Relaxed structures from a DFT study of B on Ge's site at the Lomer edge dislocation in Ge (Fd-3m)

They can include metastable forms and reference structures, such as a clean host or a free molecule. Learned potentials proposed many of the starting structures, and made any amorphous part.

Carriers that the clean core traps (Ge560, charge -2), relaxed in r2SCAN:
560
Lattice="19.962 -20.1924 -2.0262 19.9653 20.1924 1.9898 0 0 16.0607" pbc="T T T"
Ge 20.056 -18.036 -0.019
Ge 22.16 -16.588 -0.021
Ge 18.177 -16.55 -0.017
Ge 20.497 -12.27 -0.017
Ge 24.512 -12.272 -0.022
Ge 16.59 -12.214 -0.014
Ge 12.658 -12.091 -0.012
Ge 10.642 -10.768 -0.01
Ge 14.663 -10.768 -0.013
Ge 18.564 -10.795 -0.016
Ge 22.509 -10.823 -0.019
Ge 26.578 -10.845 -0.025
Ge 8.648 -6.774 -0.008
Ge 12.648 -6.772 -0.012
Ge 16.527 -6.608 -0.014
Ge 20.406 -6.496 -0.017
Ge 24.435 -6.457 -0.022
Ge 28.558 -6.308 -0.026
Ge 32.654 -6.306 -0.031
Ge 10.647 -5.477 -0.01
Ge 6.783 -5.265 -0.008
Ge 14.513 -5.265 -0.012
Ge 18.368 -5.06 -0.015
Ge 22.347 -5.037 -0.02
Ge 26.403 -4.957 -0.023
Ge 34.812 -4.953 -0.034
Ge 30.606 -4.772 -0.029
Ge 9.404 -1.309 -0.009
Ge 11.898 -1.309 -0.011
Ge 5.638 -0.822 -0.005
Ge 15.662 -0.822 -0.014
Ge 19.685 -0.751 -0.018
Ge 1.608 -0.747 -0.002
Ge 23.712 -0.698 -0.019
Ge 37.497 -0.693 -0.037
Ge 27.815 -0.556 -0.026
Ge 33.39 -0.554 -0.031
Ge 19.687 -19.442 1.989
Ge 22.344 -15.155 1.988
Ge 18.363 -15.133 1.992
Ge 20.401 -13.698 1.99
Ge 24.435 -13.737 1.985
Ge 16.52 -13.587 1.994
Ge 10.645 -9.43 1.997
Ge 14.666 -9.427 1.994
Ge 18.566 -9.399 1.992
Ge 22.51 -9.371 1.988
Ge 26.578 -9.345 1.982
Ge 30.607 -9.332 1.979
Ge 8.63 -8.106 1.999
Ge 12.659 -8.105 1.996
Ge 16.592 -7.981 1.994
Ge 20.498 -7.923 1.991
Ge 24.511 -7.92 1.986
Ge 28.586 -7.822 1.981
Ge 10.649 -4.174 1.998
Ge 6.872 -3.902 2
Ge 14.43 -3.901 1.995
Ge 18.185 -3.643 1.991
Ge 22.16 -3.607 1.987
Ge 26.262 -3.498 1.984
Ge 34.95 -3.493 1.974
Ge 30.604 -3.237 1.979
Ge 8.876 -2.598 1.998
Ge 12.423 -2.6 1.997
Ge 5.19 -2.218 2.002
Ge 16.112 -2.218 1.994
Ge 20.06 -2.153 1.99
Ge 24.069 -2.11 1.989
Ge 37.146 -2.109 1.97
Ge 28.23 -1.968 1.982
Ge 32.977 -1.969 1.976
Ge 8.281 1.972 2.001
Ge 13.019 1.972 1.995
Ge 4.113 2.113 2.007
Ge 17.178 2.114 1.988
Ge 21.186 2.155 1.987
Ge 25.135 2.22 1.984
Ge 36.069 2.22 1.975
Ge 28.827 2.598 1.98
Ge 32.377 2.596 1.979
Ge 10.649 3.245 1.998
Ge 6.308 3.498 2.003
Ge 14.987 3.503 1.993
Ge 19.088 3.61 1.99
Ge 23.062 3.645 1.985
Ge 26.82 3.899 1.982
Ge 34.383 3.898 1.977
Ge 30.603 4.17 1.979
Ge 8.626 7.828 2
Ge 12.667 7.83 1.996
Ge 16.74 7.926 1.991
Ge 20.752 7.926 1.986
Ge 24.66 7.979 1.983
Ge 28.593 8.101 1.981
Ge 10.646 9.34 1.998
Ge 14.675 9.352 1.994
Ge 18.743 9.376 1.988
Ge 22.687 9.4 1.985
Ge 26.587 9.423 1.983
Ge 24.735 13.586 1.983
Ge 16.821 13.743 1.992
Ge 20.855 13.701 1.987
Ge 22.894 15.134 1.985
Ge 18.913 15.16 1.989
Ge 20.056 -18.036 3.997
Ge 22.16 -16.588 3.994
Ge 18.177 -16.55 3.999
Ge 20.497 -12.27 3.998
Ge 24.512 -12.272 3.993
Ge 16.59 -12.215 4.001
Ge 12.658 -12.091 4.003
Ge 10.642 -10.768 4.005
Ge 14.663 -10.769 4.002
Ge 18.564 -10.796 4
Ge 22.509 -10.823 3.996
Ge 26.578 -10.846 3.99
Ge 8.648 -6.774 4.007
Ge 12.647 -6.772 4.003
Ge 16.527 -6.608 4.001
Ge 20.405 -6.496 3.998
Ge 24.435 -6.457 3.993
Ge 28.558 -6.309 3.989
Ge 32.654 -6.306 3.984
Ge 10.647 -5.477 4.005
Ge 6.783 -5.265 4.007
Ge 14.513 -5.265 4.003
Ge 18.368 -5.06 4
Ge 22.346 -5.037 3.996
Ge 26.402 -4.956 3.992
Ge 34.812 -4.954 3.981
Ge 30.605 -4.772 3.987
Ge 9.404 -1.309 4.006
Ge 11.898 -1.309 4.005
Ge 5.638 -0.822 4.01
Ge 15.662 -0.822 4.001
Ge 19.685 -0.751 3.997
Ge 1.608 -0.747 4.013
Ge 23.712 -0.698 3.996
Ge 37.498 -0.693 3.978
Ge 27.815 -0.556 3.989
Ge 33.39 -0.554 3.984
Ge 7.869 0.557 4.008
Ge 13.432 0.559 4.003
Ge 3.763 0.697 4.014
Ge 17.535 0.701 3.996
Ge 21.561 0.754 3.995
Ge 25.585 0.824 3.991
Ge 35.621 0.824 3.982
Ge 29.354 1.308 3.988
Ge 31.849 1.307 3.986
Ge 10.648 4.779 4.006
Ge 6.444 4.96 4.011
Ge 14.848 4.962 4
Ge 18.902 5.041 3.996
Ge 22.88 5.062 3.993
Ge 26.737 5.263 3.989
Ge 34.472 5.262 3.985
Ge 30.606 5.473 3.987
Ge 8.6 6.313 4.008
Ge 12.694 6.316 4.003
Ge 16.815 6.463 3.999
Ge 20.844 6.5 3.994
Ge 24.724 6.607 3.991
Ge 28.605 6.768 3.989
Ge 32.606 6.769 3.985
Ge 18.745 10.828 3.996
Ge 22.69 10.796 3.993
Ge 26.59 10.765 3.99
Ge 14.676 10.852 4.002
Ge 24.665 12.213 3.991
Ge 16.743 12.278 3.999
Ge 20.758 12.274 3.994
Ge 12.666 12.372 4.003
Ge 19.099 16.593 3.998
Ge 23.081 16.552 3.994
Ge 21.204 18.04 3.995
Ge 19.687 -19.442 6.004
Ge 22.344 -15.155 6.003
Ge 18.363 -15.133 6.007
Ge 20.401 -13.698 6.005
Ge 24.435 -13.736 6
Ge 16.52 -13.587 6.009
Ge 10.645 -9.43 6.013
Ge 14.666 -9.427 6.009
Ge 18.566 -9.4 6.007
Ge 22.51 -9.371 6.004
Ge 26.578 -9.345 5.998
Ge 30.607 -9.332 5.994
Ge 8.63 -8.106 6.014
Ge 12.659 -8.105 6.011
Ge 16.592 -7.981 6.009
Ge 20.498 -7.923 6.006
Ge 24.511 -7.92 6.001
Ge 28.586 -7.823 5.996
Ge 10.649 -4.174 6.013
Ge 6.872 -3.902 6.015
Ge 14.43 -3.901 6.011
Ge 18.185 -3.643 6.007
Ge 22.16 -3.607 6.003
Ge 26.261 -3.498 5.999
Ge 34.95 -3.493 5.989
Ge 30.604 -3.237 5.994
Ge 8.876 -2.598 6.013
Ge 12.423 -2.601 6.012
Ge 5.19 -2.218 6.017
Ge 16.112 -2.218 6.009
Ge 20.06 -2.153 6.005
Ge 24.069 -2.11 6.004
Ge 37.146 -2.109 5.985
Ge 28.23 -1.968 5.997
Ge 32.977 -1.968 5.991
Ge 8.281 1.972 6.016
Ge 13.019 1.972 6.01
Ge 4.113 2.113 6.022
Ge 17.178 2.114 6.003
Ge 21.186 2.155 6.002
Ge 25.135 2.219 5.999
Ge 36.069 2.22 5.99
Ge 28.828 2.598 5.995
Ge 32.377 2.596 5.994
Ge 10.65 3.245 6.013
Ge 6.308 3.498 6.018
Ge 14.987 3.503 6.008
Ge 19.088 3.61 6.005
Ge 23.062 3.645 6
Ge 26.82 3.899 5.997
Ge 34.383 3.899 5.993
Ge 30.603 4.17 5.994
Ge 8.626 7.828 6.015
Ge 12.666 7.83 6.011
Ge 16.74 7.926 6.006
Ge 20.752 7.927 6.001
Ge 24.66 7.979 5.999
Ge 28.593 8.101 5.996
Ge 10.646 9.341 6.013
Ge 14.675 9.352 6.01
Ge 18.742 9.376 6.004
Ge 22.687 9.4 6
Ge 26.587 9.423 5.998
Ge 24.735 13.586 5.998
Ge 16.821 13.742 6.007
Ge 20.855 13.701 6.002
Ge 22.894 15.134 6
Ge 18.913 15.16 6.004
Ge 20.056 -18.036 8.012
Ge 22.16 -16.588 8.01
Ge 18.177 -16.55 8.014
Ge 20.497 -12.27 8.013
Ge 24.512 -12.272 8.008
Ge 16.59 -12.214 8.016
Ge 12.658 -12.091 8.018
Ge 10.642 -10.768 8.02
Ge 14.663 -10.768 8.017
Ge 18.564 -10.795 8.015
Ge 22.509 -10.823 8.011
Ge 26.578 -10.846 8.005
Ge 8.648 -6.774 8.022
Ge 12.647 -6.772 8.018
Ge 16.527 -6.608 8.017
Ge 20.405 -6.496 8.013
Ge 24.435 -6.457 8.008
Ge 28.558 -6.309 8.004
Ge 32.654 -6.305 7.999
Ge 10.647 -5.477 8.02
Ge 6.783 -5.265 8.022
Ge 14.513 -5.265 8.018
Ge 18.368 -5.06 8.015
Ge 22.346 -5.037 8.011
Ge 26.402 -4.956 8.007
Ge 34.812 -4.954 7.996
Ge 30.605 -4.772 8.002
Ge 9.404 -1.309 8.021
Ge 11.898 -1.309 8.02
Ge 5.638 -0.822 8.025
Ge 15.662 -0.822 8.016
Ge 19.685 -0.751 8.012
Ge 1.608 -0.747 8.029
Ge 23.712 -0.698 8.011
Ge 37.498 -0.693 7.993
Ge 27.815 -0.556 8.004
Ge 33.39 -0.554 7.999
Ge 7.869 0.557 8.024
Ge 13.432 0.559 8.018
Ge 3.763 0.697 8.029
Ge 17.535 0.702 8.011
Ge 21.561 0.754 8.01
Ge 25.585 0.824 8.007
Ge 35.621 0.824 7.997
Ge 29.354 1.307 8.003
Ge 31.849 1.307 8.001
Ge 10.648 4.779 8.021
Ge 6.444 4.96 8.026
Ge 14.848 4.962 8.015
Ge 18.903 5.041 8.012
Ge 22.88 5.062 8.007
Ge 26.737 5.262 8.004
Ge 34.472 5.262 8
Ge 30.606 5.473 8.002
Ge 8.6 6.313 8.023
Ge 12.694 6.316 8.018
Ge 16.816 6.462 8.015
Ge 20.844 6.5 8.009
Ge 24.724 6.606 8.006
Ge 28.605 6.768 8.004
Ge 32.606 6.769 8
Ge 18.745 10.828 8.012
Ge 22.689 10.796 8.008
Ge 26.59 10.765 8.006
Ge 14.676 10.853 8.017
Ge 24.665 12.213 8.006
Ge 16.743 12.278 8.014
Ge 20.758 12.274 8.009
Ge 12.666 12.372 8.018
Ge 19.099 16.593 8.013
Ge 23.081 16.552 8.009
Ge 21.204 18.04 8.011
Ge 19.687 -19.442 10.019
Ge 22.344 -15.155 10.018
Ge 18.363 -15.133 10.022
Ge 20.401 -13.698 10.02
Ge 24.435 -13.737 10.015
Ge 16.52 -13.587 10.024
Ge 10.645 -9.43 10.028
Ge 14.666 -9.427 10.025
Ge 18.566 -9.399 10.023
Ge 22.51 -9.371 10.019
Ge 26.578 -9.345 10.013
Ge 30.607 -9.332 10.01
Ge 8.63 -8.106 10.03
Ge 12.659 -8.105 10.026
Ge 16.592 -7.981 10.024
Ge 20.498 -7.923 10.021
Ge 24.511 -7.92 10.016
Ge 28.586 -7.822 10.012
Ge 10.649 -4.174 10.028
Ge 6.872 -3.902 10.03
Ge 14.43 -3.901 10.026
Ge 18.185 -3.643 10.022
Ge 22.16 -3.607 10.018
Ge 26.262 -3.498 10.015
Ge 34.95 -3.492 10.004
Ge 30.604 -3.237 10.009
Ge 8.876 -2.598 10.029
Ge 12.423 -2.6 10.027
Ge 5.19 -2.218 10.032
Ge 16.112 -2.218 10.024
Ge 20.06 -2.153 10.02
Ge 24.069 -2.11 10.019
Ge 37.146 -2.109 10
Ge 28.23 -1.968 10.012
Ge 32.977 -1.969 10.006
Ge 8.281 1.972 10.031
Ge 13.019 1.972 10.025
Ge 4.113 2.113 10.037
Ge 17.178 2.114 10.018
Ge 21.186 2.155 10.018
Ge 25.135 2.22 10.014
Ge 36.069 2.22 10.005
Ge 28.827 2.598 10.01
Ge 32.377 2.596 10.009
Ge 10.649 3.245 10.028
Ge 6.308 3.498 10.033
Ge 14.987 3.503 10.023
Ge 19.088 3.61 10.02
Ge 23.062 3.645 10.016
Ge 26.82 3.899 10.012
Ge 34.383 3.899 10.008
Ge 30.603 4.17 10.01
Ge 8.626 7.828 10.03
Ge 12.666 7.83 10.026
Ge 16.74 7.926 10.021
Ge 20.752 7.927 10.017
Ge 24.66 7.979 10.014
Ge 28.593 8.101 10.011
Ge 10.646 9.341 10.028
Ge 14.675 9.352 10.025
Ge 18.743 9.376 10.019
Ge 22.687 9.4 10.015
Ge 26.587 9.423 10.013
Ge 24.735 13.586 10.014
Ge 16.821 13.743 10.022
Ge 20.855 13.701 10.018
Ge 22.894 15.134 10.016
Ge 18.913 15.16 10.02
Ge 20.056 -18.036 12.027
Ge 22.16 -16.588 12.025
Ge 18.177 -16.55 12.029
Ge 20.497 -12.27 12.028
Ge 24.512 -12.272 12.023
Ge 16.59 -12.214 12.031
Ge 12.658 -12.091 12.034
Ge 10.642 -10.768 12.035
Ge 14.663 -10.769 12.032
Ge 18.564 -10.795 12.03
Ge 22.509 -10.823 12.026
Ge 26.578 -10.845 12.02
Ge 8.648 -6.774 12.037
Ge 12.648 -6.772 12.034
Ge 16.527 -6.608 12.032
Ge 20.406 -6.496 12.028
Ge 24.435 -6.457 12.023
Ge 28.558 -6.308 12.019
Ge 32.654 -6.306 12.014
Ge 10.647 -5.477 12.035
Ge 6.783 -5.265 12.038
Ge 14.513 -5.265 12.033
Ge 18.368 -5.06 12.03
Ge 22.347 -5.037 12.026
Ge 26.403 -4.957 12.023
Ge 34.812 -4.954 12.012
Ge 30.606 -4.772 12.017
Ge 9.404 -1.309 12.036
Ge 11.898 -1.309 12.035
Ge 5.638 -0.822 12.041
Ge 15.662 -0.822 12.031
Ge 19.685 -0.751 12.027
Ge 1.608 -0.747 12.044
Ge 23.713 -0.698 12.026
Ge 37.497 -0.693 12.008
Ge 27.815 -0.556 12.02
Ge 33.39 -0.554 12.014
Ge 7.869 0.557 12.039
Ge 13.433 0.559 12.033
Ge 3.763 0.697 12.044
Ge 17.535 0.702 12.027
Ge 21.562 0.753 12.026
Ge 25.585 0.825 12.022
Ge 35.621 0.824 12.012
Ge 29.354 1.308 12.018
Ge 31.849 1.307 12.016
Ge 10.648 4.779 12.036
Ge 6.444 4.96 12.041
Ge 14.848 4.962 12.03
Ge 18.902 5.041 12.027
Ge 22.88 5.062 12.023
Ge 26.737 5.263 12.02
Ge 34.472 5.262 12.015
Ge 30.606 5.473 12.017
Ge 8.6 6.313 12.038
Ge 12.694 6.316 12.034
Ge 16.815 6.463 12.03
Ge 20.844 6.5 12.025
Ge 24.724 6.607 12.021
Ge 28.605 6.768 12.019
Ge 32.606 6.769 12.016
Ge 18.745 10.828 12.027
Ge 22.69 10.796 12.023
Ge 26.59 10.765 12.021
Ge 14.676 10.852 12.032
Ge 24.665 12.213 12.021
Ge 16.743 12.278 12.029
Ge 20.758 12.274 12.024
Ge 12.666 12.372 12.033
Ge 19.099 16.593 12.028
Ge 23.081 16.552 12.024
Ge 21.203 18.04 12.026
Ge 19.687 -19.442 14.034
Ge 22.344 -15.155 14.033
Ge 18.363 -15.133 14.037
Ge 20.401 -13.698 14.035
Ge 24.435 -13.736 14.03
Ge 16.52 -13.587 14.039
Ge 10.645 -9.43 14.043
Ge 14.666 -9.427 14.04
Ge 18.566 -9.399 14.038
Ge 22.51 -9.371 14.034
Ge 26.578 -9.345 14.028
Ge 30.607 -9.332 14.025
Ge 8.63 -8.106 14.045
Ge 12.659 -8.105 14.041
Ge 16.592 -7.981 14.039
Ge 20.498 -7.923 14.036
Ge 24.511 -7.92 14.031
Ge 28.586 -7.822 14.027
Ge 10.649 -4.174 14.043
Ge 6.872 -3.902 14.045
Ge 14.43 -3.901 14.041
Ge 18.184 -3.643 14.037
Ge 22.159 -3.606 14.033
Ge 26.261 -3.498 14.03
Ge 34.95 -3.492 14.02
Ge 30.604 -3.237 14.024
Ge 8.877 -2.598 14.044
Ge 12.423 -2.601 14.042
Ge 5.19 -2.218 14.048
Ge 16.112 -2.218 14.039
Ge 20.06 -2.152 14.035
Ge 24.069 -2.11 14.034
Ge 37.147 -2.109 14.015
Ge 28.23 -1.968 14.027
Ge 32.977 -1.968 14.021
Ge 8.281 1.972 14.047
Ge 13.019 1.972 14.041
Ge 17.178 2.114 14.034
Ge 21.186 2.156 14.033
Ge 25.135 2.22 14.029
Ge 36.069 2.22 14.02
Ge 28.828 2.599 14.026
Ge 32.377 2.596 14.024
Ge 10.65 3.245 14.044
Ge 6.308 3.498 14.048
Ge 14.987 3.503 14.038
Ge 19.088 3.61 14.035
Ge 23.063 3.645 14.031
Ge 26.82 3.899 14.027
Ge 34.383 3.899 14.023
Ge 30.603 4.17 14.025
Ge 8.626 7.828 14.046
Ge 12.667 7.83 14.041
Ge 16.74 7.926 14.037
Ge 20.752 7.927 14.032
Ge 24.66 7.979 14.029
Ge 28.593 8.101 14.027
Ge 10.646 9.341 14.043
Ge 14.675 9.352 14.04
Ge 18.742 9.376 14.034
Ge 22.687 9.4 14.03
Ge 26.587 9.423 14.028
Ge 24.735 13.586 14.029
Ge 16.821 13.743 14.038
Ge 20.855 13.701 14.033
Ge 22.894 15.134 14.031
Ge 18.913 15.16 14.035
Ge 4.113 2.113 14.052
Ge 13.433 0.559 16.048
Ge 17.535 0.702 16.042
Ge 21.562 0.754 16.041
Ge 25.585 0.825 16.037
Ge 35.621 0.824 16.027
Ge 29.354 1.308 16.033
Ge 31.849 1.307 16.032
Ge 14.848 4.962 16.045
Ge 18.903 5.041 16.042
Ge 22.881 5.062 16.038
Ge 26.737 5.263 16.035
Ge 34.472 5.262 16.03
Ge 30.606 5.473 16.032
Ge 12.694 6.316 16.049
Ge 16.815 6.462 16.045
Ge 20.844 6.5 16.04
Ge 24.724 6.607 16.036
Ge 28.605 6.768 16.034
Ge 32.606 6.769 16.031
Ge 18.745 10.828 16.042
Ge 22.689 10.796 16.038
Ge 26.59 10.765 16.036
Ge 14.676 10.853 16.048
Ge 24.665 12.213 16.037
Ge 16.743 12.278 16.045
Ge 20.758 12.274 16.04
Ge 12.665 12.372 16.049
Ge 19.1 16.593 16.043
Ge 23.081 16.552 16.039
Ge 21.204 18.04 16.041
Ge 7.869 0.557 16.054
Ge 3.763 0.697 16.059
Ge 10.648 4.779 16.051
Ge 6.444 4.96 16.056
Ge 8.6 6.313 16.054
